Relaxed structures from a DFT study of cyclo[CH(O)CH2CHCHCHCHCH2CH] adsorbed on Cu(111)

They can include metastable forms and reference structures, such as a clean host or a free molecule. Learned potentials proposed many of the starting structures, and made any amorphous part.

A slab (C8Cu64H10O), relaxed in rev-vdW-DF2 with the first 32 atoms held:
83
Lattice="10.2041 0 0 -5.102 8.837 0 0 0 25" pbc="T T F"
Cu 1.276 0.736 6
Cu 3.826 0.736 6
Cu 6.378 0.736 6
Cu 8.929 0.736 6
Cu 0 2.946 6
Cu 2.551 2.946 6
Cu 5.102 2.946 6
Cu 7.653 2.946 6
Cu -1.276 5.155 6
Cu 1.275 5.155 6
Cu 3.826 5.155 6
Cu 6.378 5.155 6
Cu -2.551 7.364 6
Cu 0 7.364 6
Cu 2.551 7.364 6
Cu 5.102 7.364 6
Cu 0 0 8.083
Cu 2.551 0 8.083
Cu 5.102 0 8.083
Cu 7.653 0 8.083
Cu -1.276 2.209 8.083
Cu 1.275 2.209 8.083
Cu 3.826 2.209 8.083
Cu 6.378 2.209 8.083
Cu -2.551 4.418 8.083
Cu 0 4.418 8.083
Cu 2.551 4.418 8.083
Cu 5.102 4.418 8.083
Cu -3.827 6.628 8.083
Cu -1.276 6.628 8.083
Cu 1.276 6.628 8.083
Cu 3.826 6.628 8.083
Cu 5.071 1.487 10.116
Cu 7.624 1.493 10.126
Cu -1.309 3.696 10.13
Cu 1.248 3.697 10.13
Cu 3.81 3.708 10.144
Cu -0.033 5.9 10.126
Cu 1.261 8.111 10.133
Cu 3.81 8.118 10.124
Cu -0.002 1.476 10.175
Cu 2.5 1.47 10.158
Cu 6.343 3.722 10.156
Cu -2.607 5.923 10.21
Cu 2.547 5.899 10.167
Cu 5.076 5.927 10.186
Cu -1.329 8.089 10.155
Cu -3.845 8.125 10.258
Cu 3.808 0.748 12.128
Cu 2.503 2.974 12.148
Cu 6.342 0.749 12.189
Cu 8.859 0.803 12.161
Cu 5.064 2.89 12.172
Cu -0.049 2.997 12.198
Cu 7.615 2.959 12.188
Cu 3.746 5.128 12.249
Cu -1.298 5.155 12.187
Cu 1.225 5.167 12.199
Cu 0.006 7.366 12.151
Cu 2.502 7.39 12.199
Cu 5.003 7.469 12.239
Cu 6.354 5.168 12.271
Cu 1.213 0.826 12.399
Cu -2.574 7.354 12.391
O 5.044 5.075 13.774
H 3.294 7.202 14.196
C 4.39 7.407 14.171
C -2.315 8.194 14.444
H -1.243 8.421 14.366
C 1.973 0.561 14.541
H 2.589 1.469 14.575
H -1.742 6.197 14.643
C -2.621 6.849 14.636
C 0.617 0.791 14.695
C 5.017 6.125 14.732
H 8.753 0.457 14.86
H 0.37 1.845 14.866
C 4.57 8.694 14.982
C 6.398 6.287 15.383
H 4.354 5.768 15.555
H 6.676 5.281 15.731
H 4.609 8.452 16.069
H -3.941 6.907 16.289

A slab (C8Cu64H10O), relaxed in rev-vdW-DF2 with the first 32 atoms held:
83
Lattice="10.2041 0 0 -5.102 8.837 0 0 0 25" pbc="T T F"
Cu 1.276 0.736 6
Cu 3.826 0.736 6
Cu 6.378 0.736 6
Cu 8.929 0.736 6
Cu 0 2.946 6
Cu 2.551 2.946 6
Cu 5.102 2.946 6
Cu 7.653 2.946 6
Cu -1.276 5.155 6
Cu 1.275 5.155 6
Cu 3.826 5.155 6
Cu 6.378 5.155 6
Cu -2.551 7.364 6
Cu 0 7.364 6
Cu 2.551 7.364 6
Cu 5.102 7.364 6
Cu 0 0 8.083
Cu 2.551 0 8.083
Cu 5.102 0 8.083
Cu 7.653 0 8.083
Cu -1.276 2.209 8.083
Cu 1.275 2.209 8.083
Cu 3.826 2.209 8.083
Cu 6.378 2.209 8.083
Cu -2.551 4.418 8.083
Cu 0 4.418 8.083
Cu 2.551 4.418 8.083
Cu 5.102 4.418 8.083
Cu -3.827 6.628 8.083
Cu -1.276 6.628 8.083
Cu 1.276 6.628 8.083
Cu 3.826 6.628 8.083
Cu -0.029 1.493 10.126
Cu 7.622 1.487 10.116
Cu 1.242 3.696 10.13
Cu 3.798 3.697 10.13
Cu 6.36 3.709 10.144
Cu 2.518 5.9 10.126
Cu -3.844 8.118 10.123
Cu 3.812 8.111 10.134
Cu 2.549 1.476 10.175
Cu 5.051 1.47 10.158
Cu -1.311 3.722 10.156
Cu -2.578 5.927 10.186
Cu -0.057 5.923 10.21
Cu 5.098 5.899 10.167
Cu 1.221 8.089 10.155
Cu -1.294 8.125 10.258
Cu 6.359 0.747 12.128
Cu 5.053 2.974 12.148
Cu 8.892 0.749 12.189
Cu 1.206 0.803 12.16
Cu 7.614 2.89 12.172
Cu -0.039 2.96 12.188
Cu 2.502 2.998 12.198
Cu 6.296 5.128 12.249
Cu 1.252 5.156 12.187
Cu 3.775 5.168 12.199
Cu 2.556 7.366 12.152
Cu 5.053 7.39 12.2
Cu -2.651 7.47 12.238
Cu -1.301 5.168 12.273
Cu 3.764 0.827 12.4
Cu -0.025 7.354 12.391
O -2.614 5.081 13.775
H 5.838 7.212 14.195
C -3.269 7.415 14.168
C 0.234 8.192 14.444
H 1.307 8.416 14.366
C 4.525 0.562 14.538
H 5.143 1.468 14.573
H 0.8 6.192 14.645
C -0.077 6.849 14.637
C 3.169 0.795 14.689
C -2.644 6.132 14.731
H 1.1 0.469 14.849
H 2.926 1.85 14.861
C -3.086 8.703 14.976
C -1.265 6.295 15.385
H -3.309 5.776 15.553
H -0.99 5.29 15.741
H -3.052 8.464 16.064
H -1.402 6.921 16.287

A slab (C8Cu64H10O), relaxed in rev-vdW-DF2 with the first 32 atoms held:
83
Lattice="10.2041 0 0 -5.102 8.837 0 0 0 25" pbc="T T F"
Cu 1.276 0.736 6
Cu 3.826 0.736 6
Cu 6.378 0.736 6
Cu 8.929 0.736 6
Cu 0 2.946 6
Cu 2.551 2.946 6
Cu 5.102 2.946 6
Cu 7.653 2.946 6
Cu -1.276 5.155 6
Cu 1.275 5.155 6
Cu 3.826 5.155 6
Cu 6.378 5.155 6
Cu -2.551 7.364 6
Cu 0 7.364 6
Cu 2.551 7.364 6
Cu 5.102 7.364 6
Cu 0 0 8.083
Cu 2.551 0 8.083
Cu 5.102 0 8.083
Cu 7.653 0 8.083
Cu -1.276 2.209 8.083
Cu 1.275 2.209 8.083
Cu 3.826 2.209 8.083
Cu 6.378 2.209 8.083
Cu -2.551 4.418 8.083
Cu 0 4.418 8.083
Cu 2.551 4.418 8.083
Cu 5.102 4.418 8.083
Cu -3.827 6.628 8.083
Cu -1.276 6.628 8.083
Cu 1.276 6.628 8.083
Cu 3.826 6.628 8.083
Cu -0.037 1.497 10.129
Cu 2.524 1.487 10.134
Cu 5.079 1.495 10.13
Cu 1.243 3.699 10.137
Cu 3.808 3.704 10.135
Cu 2.532 5.908 10.133
Cu -3.849 8.11 10.138
Cu 3.793 8.11 10.127
Cu 7.618 1.511 10.162
Cu -1.328 3.694 10.203
Cu 6.37 3.71 10.223
Cu -2.586 5.9 10.167
Cu -0.036 5.911 10.161
Cu 5.104 5.891 10.166
Cu -1.293 8.107 10.155
Cu 1.228 8.101 10.167
Cu 6.318 0.738 12.171
Cu 8.899 0.726 12.16
Cu 1.229 0.78 12.182
Cu 3.789 0.795 12.18
Cu -0.005 2.959 12.191
Cu 2.525 2.968 12.201
Cu 5.037 2.956 12.188
Cu -1.291 5.112 12.197
Cu 1.282 5.174 12.171
Cu 3.785 5.171 12.194
Cu 2.523 7.379 12.207
Cu 5.041 7.395 12.189
Cu -2.648 7.468 12.168
Cu 0.012 7.419 12.301
Cu 7.587 2.904 12.406
Cu 6.329 5.177 12.37
O -1.52 6.568 13.553
C 6.633 5.445 14.387
H 8.544 1.448 14.511
H 0.278 2.695 14.521
C 8.353 2.525 14.626
H 5.791 6.116 14.628
H 6.352 1.98 14.715
C 7.018 2.852 14.715
C -2.281 6.224 14.731
C -0.616 3.289 14.765
H 5.248 3.954 14.986
C 6.328 4.135 15.112
C -0.371 4.547 15.206
H 0.681 4.85 15.182
H -2.594 7.192 15.172
C -1.324 5.568 15.751
H 6.469 4.25 16.211
H -0.727 6.379 16.194
H -1.917 5.133 16.572

A slab (C8Cu64H10O), relaxed in rev-vdW-DF2 with the first 32 atoms held:
83
Lattice="10.2041 0 0 -5.102 8.837 0 0 0 25" pbc="T T F"
Cu 1.276 0.736 6
Cu 3.826 0.736 6
Cu 6.378 0.736 6
Cu 8.929 0.736 6
Cu 0 2.946 6
Cu 2.551 2.946 6
Cu 5.102 2.946 6
Cu 7.653 2.946 6
Cu -1.276 5.155 6
Cu 1.275 5.155 6
Cu 3.826 5.155 6
Cu 6.378 5.155 6
Cu -2.551 7.364 6
Cu 0 7.364 6
Cu 2.551 7.364 6
Cu 5.102 7.364 6
Cu 0 0 8.083
Cu 2.551 0 8.083
Cu 5.102 0 8.083
Cu 7.653 0 8.083
Cu -1.276 2.209 8.083
Cu 1.275 2.209 8.083
Cu 3.826 2.209 8.083
Cu 6.378 2.209 8.083
Cu -2.551 4.418 8.083
Cu 0 4.418 8.083
Cu 2.551 4.418 8.083
Cu 5.102 4.418 8.083
Cu -3.827 6.628 8.083
Cu -1.276 6.628 8.083
Cu 1.276 6.628 8.083
Cu 3.826 6.628 8.083
Cu -0.031 1.487 10.117
Cu 2.522 1.493 10.126
Cu -1.293 3.708 10.144
Cu 3.793 3.695 10.13
Cu 6.349 3.697 10.13
Cu 5.069 5.9 10.126
Cu -3.841 8.111 10.133
Cu -1.292 8.117 10.124
Cu 5.1 1.475 10.175
Cu 7.602 1.469 10.158
Cu 1.24 3.721 10.156
Cu -2.556 5.899 10.166
Cu -0.027 5.926 10.185
Cu 2.495 5.923 10.209
Cu 3.772 8.089 10.155
Cu 1.257 8.124 10.258
Cu 8.91 0.747 12.128
Cu 7.604 2.972 12.149
Cu 1.24 0.748 12.189
Cu 3.757 0.801 12.161
Cu -0.039 2.89 12.174
Cu 2.513 2.958 12.188
Cu 5.053 2.995 12.199
Cu -1.357 5.127 12.247
Cu 3.804 5.154 12.186
Cu 6.326 5.166 12.199
Cu -2.601 7.389 12.199
Cu 5.107 7.366 12.151
Cu -0.1 7.467 12.24
Cu 1.252 5.167 12.269
Cu 6.315 0.823 12.401
Cu 2.527 7.353 12.389
O -0.059 5.069 13.771
H -1.808 7.198 14.196
C -0.712 7.401 14.172
C 2.788 8.179 14.447
H 3.861 8.403 14.368
C 7.08 0.549 14.544
H 7.697 1.455 14.579
H 3.356 6.18 14.643
C 2.479 6.836 14.64
C 5.724 0.781 14.697
C -0.088 6.117 14.732
H 3.656 0.453 14.858
H 5.479 1.836 14.87
C -0.53 8.688 14.983
C 1.292 6.278 15.386
H -0.752 5.76 15.554
H 1.568 5.272 15.738
H -0.494 8.447 16.07
H 1.156 6.9 16.29
